Relaxed surfaces of AuZn2 (P-62m)

Miller indices refer to the conventional cell with roughly a = 7.4 Å, c = 2.9 Å. A slab's termination, or an adsorbate's site, needn't be the most stable one. Unless it was free, the lattice is the bulk crystal's, which may come from another functional.

A (10-11) slab (12 Au and 24 Zn atoms), relaxed in r2SCAN with the first 14 atoms held:
36
Lattice="7.3588 0 0 3.6794 7.0455 0 0 0 24.7364" pbc="T T F"
Zn 4.763 6.629 10.627
Au 7.359 6.405 10.733
Zn 2.723 1.921 11.186
Au 7.359 1.921 11.186
Au 3.679 4.483 11.639
Zn 8.442 4.259 11.745
Zn 9.676 6.833 12.192
Zn 5.192 2.562 12.545
Zn 5.997 5.336 12.898
Zn 1.083 0.865 13.345
Au 3.679 0.64 13.451
Zn 2.723 3.202 13.903
Au 7.359 3.202 13.903
Au 3.679 5.764 14.356
Zn 4.547 0.349 7.708
Zn 5.808 2.767 7.822
Zn 2.144 0.443 8.041
Au 7.039 5.093 8.047
Zn 4.452 5.109 8.213
Au 6.988 0.393 8.382
Au 3.337 2.79 8.615
Zn 8.181 2.783 8.651
Zn 9.446 5.179 9.283
Zn 5.097 1.429 10.085
Zn 6.017 4.088 10.371
Zn 8.434 5.494 14.4
Zn 6.048 1.024 14.583
Zn 5.691 4.704 15.768
Au 4.361 2.4 16.141
Zn 3.215 0.04 16.161
Zn 6.847 2.423 16.722
Au 0.768 0.102 16.751
Zn 3.248 4.698 16.784
Au 8.033 4.748 16.926
Zn 1.954 2.405 16.957
Zn 9.276 7.035 17.063

A (10-11) slab (24 Au and 48 Zn atoms), relaxed in r2SCAN with the first 30 atoms held:
72
Lattice="7.9484 0 0 1.1354 13.0457 0 0 0 25.0894" pbc="T T F"
Zn 4.675 5.37 10.627
Zn 1.268 11.893 10.627
Au 5.677 2.965 10.733
Au 2.271 9.488 10.733
Au 1.703 0.889 11.186
Zn 7.506 4.998 11.186
Au 6.245 7.412 11.186
Zn 4.099 11.521 11.186
Au 2.271 5.337 11.639
Au 6.813 11.86 11.639
Zn 4.277 1.011 11.745
Zn 0.87 7.534 11.745
Zn 7.13 1.109 12.192
Zn 3.724 7.632 12.192
Zn 1.268 3.106 12.545
Zn 5.81 9.629 12.545
Zn 4.099 3.677 12.898
Zn 8.641 10.2 12.898
Zn 5.81 5.963 13.345
Zn 2.403 12.486 13.345
Au 6.813 3.558 13.451
Au 3.406 10.081 13.451
Au 2.839 1.482 13.903
Zn 0.693 5.591 13.903
Au 7.38 8.005 13.903
Zn 5.235 12.114 13.903
Au 3.406 5.93 14.356
Au 7.948 12.453 14.356
Zn 5.412 1.604 14.462
Zn 2.005 8.127 14.462
Zn 7.099 2.126 7.43
Zn 1.969 2.368 7.891
Zn 6.511 8.869 7.931
Au 4.597 2.321 8.015
Zn 3.538 4.664 8.068
Zn 8.119 11.179 8.086
Zn 7.722 6.639 8.16
Au 1.144 8.809 8.222
Au 0.557 0.185 8.3
Zn 3.209 0.157 8.311
Zn 6.335 4.365 8.343
Au 5.106 6.671 8.287
Zn 2.962 10.956 8.586
Au 1.067 4.616 8.921
Au 5.633 11.091 8.94
Zn 5.883 0.344 9.272
Zn 2.543 6.862 9.257
Zn 4.472 8.82 9.562
Zn 8.051 2.413 9.925
Zn 3.012 3.056 10.357
Zn 7.504 9.585 10.424
Zn 0.327 1.657 14.677
Zn 4.869 8.217 14.71
Zn 7.052 10.201 15.185
Zn 5.53 4.25 15.826
Zn 2.011 10.813 15.782
Au 8.241 4.186 16.15
Au 4.68 10.653 16.17
Zn 2.961 4.235 16.509
Zn 1.793 6.395 16.583
Au 4.154 2.022 16.729
Zn 7.125 6.408 16.726
Zn 6.421 12.74 16.721
Au 8.569 8.653 16.812
Zn 3.755 12.905 16.794
Zn 6.715 2.169 16.927
Au 4.549 6.449 16.92
Zn 1.555 2.097 16.964
Zn 3.205 8.655 17.006
Au 1.169 12.989 17.061
Zn 5.976 8.644 17.229
Zn 7.789 10.888 17.704

A (11-21) slab (15 Au and 30 Zn atoms), relaxed in r2SCAN with the first 13 atoms held:
45
Lattice="7.9484 0 0 -2.271 7.617 0 0 0 24.6916" pbc="T T F"
Zn 2.138 2.869 10.394
Au 0.568 0.762 10.601
Au 5.677 4.062 11.764
Au 2.271 6.601 11.764
Zn 4.225 1.721 12.066
Zn 0.442 4.54 12.066
Zn 4.984 6.687 12.323
Zn 7.078 1.972 12.449
Zn -0.133 7.346 12.449
Zn 3.274 4.392 12.721
Au 1.703 2.285 12.928
Au 5.677 0.508 14.091
Au -1.136 5.586 14.091
Zn 0.847 1.136 7.174
Au 3.383 0.907 7.289
Au -0.097 3.501 7.289
Zn 6.112 1.488 7.504
Zn -0.32 6.282 7.504
Zn 5.494 4.32 7.731
Zn 2.57 6.499 7.731
Zn 2.489 3.339 7.762
Au 5.075 6.809 8.058
Au 4.545 2.567 9.41
Au 1.161 5.089 9.41
Zn 3.078 0.235 9.89
Zn -0.654 3.017 9.89
Zn 3.853 5.169 9.902
Zn 5.979 0.436 10.102
Zn -1.29 5.854 10.102
Zn 5.359 3.222 14.387
Zn 1.556 6.056 14.387
Zn 0.405 0.544 14.537
Zn 3.304 1.23 14.83
Zn 0.235 3.518 14.83
Zn 4.36 5.85 14.875
Au 2.831 3.799 15.321
Au 6.798 2.18 16.592
Au 0.147 7.138 16.592
Zn 1.487 1.995 16.689
Zn 5.04 0.154 16.863
Zn -1.292 4.874 16.863
Zn 4.44 2.9 17.162
Zn 1.511 5.083 17.162
Zn 5.592 7.503 17.225
Au 4.098 5.498 17.487

A (0001) slab (12 Au and 24 Zn atoms), relaxed in r2SCAN with the first 18 atoms held:
36
Lattice="7.3588 0 0 -3.6794 6.3729 0 0 0 24.7345" pbc="T T F"
Au 0 0 10.114
Zn 2.723 0 10.114
Zn -1.362 2.359 10.114
Zn 2.318 4.014 10.114
Zn 5.192 0 11.616
Zn 1.083 1.876 11.616
Au 3.679 2.124 11.616
Au 0 4.249 11.616
Zn -2.596 4.497 11.616
Au 0 0 13.118
Zn 2.723 0 13.118
Zn -1.362 2.359 13.118
Zn 2.318 4.014 13.118
Zn 5.192 0 14.62
Zn 1.083 1.876 14.62
Au 3.679 2.124 14.62
Au 0 4.249 14.62
Zn -2.596 4.497 14.62
Au 0 0 6.954
Zn 2.559 0 7.398
Zn -1.28 2.216 7.398
Zn 2.4 4.156 7.398
Zn 5.187 0 8.474
Zn 1.086 1.88 8.474
Au 3.679 2.124 8.491
Au 0 4.249 8.491
Zn -2.594 4.492 8.474
Zn 2.676 0 16.232
Zn -1.338 2.318 16.232
Zn 2.341 4.055 16.232
Au 0 0 16.265
Zn 5.087 0 17.501
Zn 1.136 1.967 17.501
Zn -2.544 4.406 17.501
Au 3.679 2.124 17.568
Au 0 4.249 17.568

A (30-32) slab (27 Au and 54 Zn atoms), relaxed in r2SCAN:
81
Lattice="7.3588 0 0 0 15.6102 0 0 0 24.3182" pbc="T T F"
Zn 4.715 3.439 7.129
Zn 4.79 8.236 7.144
Au 3.934 5.79 7.277
Zn 6.539 6.093 7.302
Au 7.308 8.631 7.406
Zn 6.034 1.146 7.479
Au 7.23 3.49 7.523
Zn 5.639 10.642 7.492
Zn 4.927 14.231 7.558
Zn 1.177 1.322 8.006
Zn 1.673 6.857 7.984
Au 3.665 12.111 8.32
Zn 2.574 14.629 8.346
Au 7.326 14.637 8.31
Au 3.638 1.521 8.444
Zn 2.335 3.953 8.354
Zn 2.224 9.81 8.424
Zn 1.094 12.345 8.48
Au 3.636 7.815 9.485
Au 0.227 5.338 9.702
Zn 5.977 12.777 9.725
Zn 4.939 5.525 9.796
Au 7.29 10.394 9.757
Zn 5.237 0.062 9.878
Zn 6.09 2.933 9.878
Zn 6.322 7.861 9.878
Zn 4.624 10.246 9.921
Au 3.706 3.481 10.847
Zn 1.469 8.538 10.832
Zn 1.128 14.135 10.755
Au 0.1 0.914 10.878
Zn 2.745 0.887 10.938
Zn 2.287 11.551 10.9
Au 3.719 13.865 10.927
Zn 2.441 5.881 11.004
Zn 1.16 3.307 11.08
Zn 4.696 7.211 12.007
Zn 6.062 4.541 12.146
Au 7.323 12.189 12.103
Zn 5.188 1.734 12.159
Au 7.323 6.89 12.215
Au 3.493 9.54 12.159
Zn 6.312 9.54 12.159
Zn 6.062 14.538 12.172
Zn 4.696 11.868 12.311
Zn 1.16 0.162 13.238
Zn 2.441 13.198 13.314
Au 0.1 2.555 13.44
Zn 2.745 2.582 13.381
Au 3.719 5.214 13.392
Zn 2.287 7.528 13.418
Zn 1.469 10.541 13.486
Au 3.706 15.598 13.471
Zn 1.128 4.944 13.563
Zn 6.09 0.535 14.44
Zn 5.237 3.407 14.44
Zn 4.624 8.833 14.397
Zn 6.322 11.218 14.44
Zn 4.939 13.554 14.522
Zn 5.977 6.302 14.593
Au 7.29 8.685 14.561
Au 0.227 13.741 14.616
Au 3.636 11.264 14.833
Zn 1.094 6.734 15.838
Au 3.638 1.948 15.874
Zn 2.224 9.269 15.894
Zn 2.574 4.45 15.972
Au 7.326 4.442 16.009
Au 3.665 6.968 15.998
Zn 2.335 15.126 15.965
Zn 1.177 2.146 16.312
Zn 1.673 12.222 16.334
Zn 6.034 2.322 16.839
Zn 4.927 4.848 16.76
Zn 5.639 8.437 16.826
Au 7.23 15.589 16.796
Au 7.308 10.448 16.912
Zn 6.539 12.986 17.016
Au 3.934 13.289 17.041
Zn 4.715 0.029 17.189
Zn 4.79 10.844 17.174
